Relaxed structures: P-6m2 WC(10-10) on F-43m InSb(100)

5 cells of WC(10-10) on 2 of InSb(100), with [2-423] along [001]; the film is strained by +3.0% and +0.5% in the plane and −1.1% along its normal. The learned potential PET-MAD placed the film on the substrate, for up to three pairs of terminations. DFT then relaxed up to 6 Å on each side of the interface, with the rest of the substrate held and the rest of the film rigid, and the same atoms of each slab alone.

The interface (25 C, 14 In, 14 Sb and 25 W atoms), relaxed in r2SCAN+rVV10:
78
Lattice="4.6157 4.6157 0 -4.6157 4.6157 0 0 0 46.08" pbc="T T F"
Sb -0.364 2.307 6.869
In -2.288 6.902 6.894
Sb 0.401 6.923 6.871
In -4.61 4.614 8.566
In 0.002 4.613 8.564
Sb -2.303 4.629 10.223
Sb 2.312 4.602 10.22
In -2.308 2.308 11.836
In 2.308 2.308 11.836
Sb 0 2.308 13.468
Sb 0 6.923 13.468
In 0 0 15.1
In 0 4.616 15.1
Sb -2.308 4.616 16.732
Sb 2.308 4.616 16.732
In -2.308 2.308 18.364
In 2.308 2.308 18.364
Sb 0 2.308 19.995
Sb 0 6.923 19.995
In 0 0 21.627
In 0 4.616 21.627
Sb 2.336 4.546 23.264
Sb -2.344 4.598 23.26
In 2.245 6.899 24.892
In -2.24 6.849 25.009
Sb -0.022 3.2 26.422
In 0.134 6.156 26.652
Sb 3.949 4.522 26.864
C -0.231 3.022 28.574
C 2.582 3.971 28.621
C -3.971 4.871 28.645
C -1.164 5.78 28.649
C 1.585 6.707 28.646
W 1.616 2.097 29.303
W -2.098 3.949 29.299
W 0.687 4.89 29.332
W -1.186 1.191 29.372
W -0.239 7.635 29.384
C -1.627 2.576 31.005
C 1.145 3.49 30.985
C 3.912 4.41 31.029
C -2.555 5.335 30.987
C 0.22 6.253 31.024
W 0.223 1.647 31.827
W -3.469 3.492 31.836
W -0.708 4.412 31.825
W 2.063 5.335 31.837
W -1.633 7.178 31.832
C -0.243 3.029 33.501
C 2.526 3.952 33.501
C -3.936 4.875 33.501
C -1.166 5.798 33.501
C 1.603 6.721 33.501
W -1.167 1.181 34.328
W 1.602 2.104 34.328
W -2.09 3.95 34.328
W 0.679 4.873 34.328
W -0.244 7.643 34.328
C -1.627 2.562 35.985
C 1.142 3.485 35.985
C 3.911 4.408 35.985
C -2.551 5.331 35.985
C 0.219 6.254 35.985
W 0.219 1.642 36.832
W -3.473 3.488 36.832
W -0.704 4.411 36.832
W 2.065 5.334 36.832
W -1.627 7.181 36.832
C -0.242 3.026 38.534
C 2.527 3.949 38.534
C -3.935 4.872 38.534
C -1.165 5.795 38.534
C 1.604 6.718 38.534
W -1.167 1.181 39.226
W 1.602 2.104 39.226
W -2.09 3.95 39.226
W 0.679 4.873 39.226
W -0.244 7.643 39.226

The strained slab of P-6m2 WC(10-10) alone (25 C and 25 W atoms), relaxed in r2SCAN+rVV10:
50
Lattice="4.6157 4.6157 0 -4.6157 4.6157 0 0 0 24" pbc="T T F"
C -0.197 1.809 6.758
C 3.496 3.655 6.758
C 0.727 4.578 6.758
C -2.043 5.501 6.757
C 1.65 7.348 6.757
W 1.649 2.732 7.331
W -1.12 3.655 7.331
W -3.889 4.578 7.331
W 2.572 5.501 7.331
W -0.197 6.424 7.331
C 0.265 3.193 9.039
C -2.505 4.116 9.039
C 3.957 5.039 9.039
C 1.188 5.963 9.039
C -1.582 6.886 9.039
W 1.188 1.347 9.852
W -1.582 2.27 9.852
W 2.111 4.117 9.852
W -0.659 5.04 9.852
W 0.265 7.809 9.852
C -0.196 1.809 11.523
C 3.496 3.655 11.523
C 0.727 4.578 11.523
C -2.043 5.501 11.523
C 1.65 7.348 11.523
W 1.648 2.731 12.349
W -1.121 3.655 12.349
W -3.89 4.578 12.349
W 2.571 5.501 12.349
W -0.198 6.424 12.349
C 0.26 3.194 14.007
C -2.51 4.117 14.007
C 3.952 5.04 14.007
C 1.183 5.963 14.007
C -1.586 6.886 14.007
W 1.186 1.348 14.854
W -1.583 2.271 14.854
W 2.109 4.117 14.854
W -0.66 5.04 14.854
W 0.263 7.81 14.854
C -0.199 1.81 16.556
C 3.493 3.656 16.556
C 0.724 4.579 16.556
C -2.045 5.502 16.556
C 1.647 7.348 16.556
W 1.648 2.731 17.248
W -1.121 3.655 17.248
W -3.891 4.578 17.248
W 2.571 5.501 17.248
W -0.198 6.424 17.248
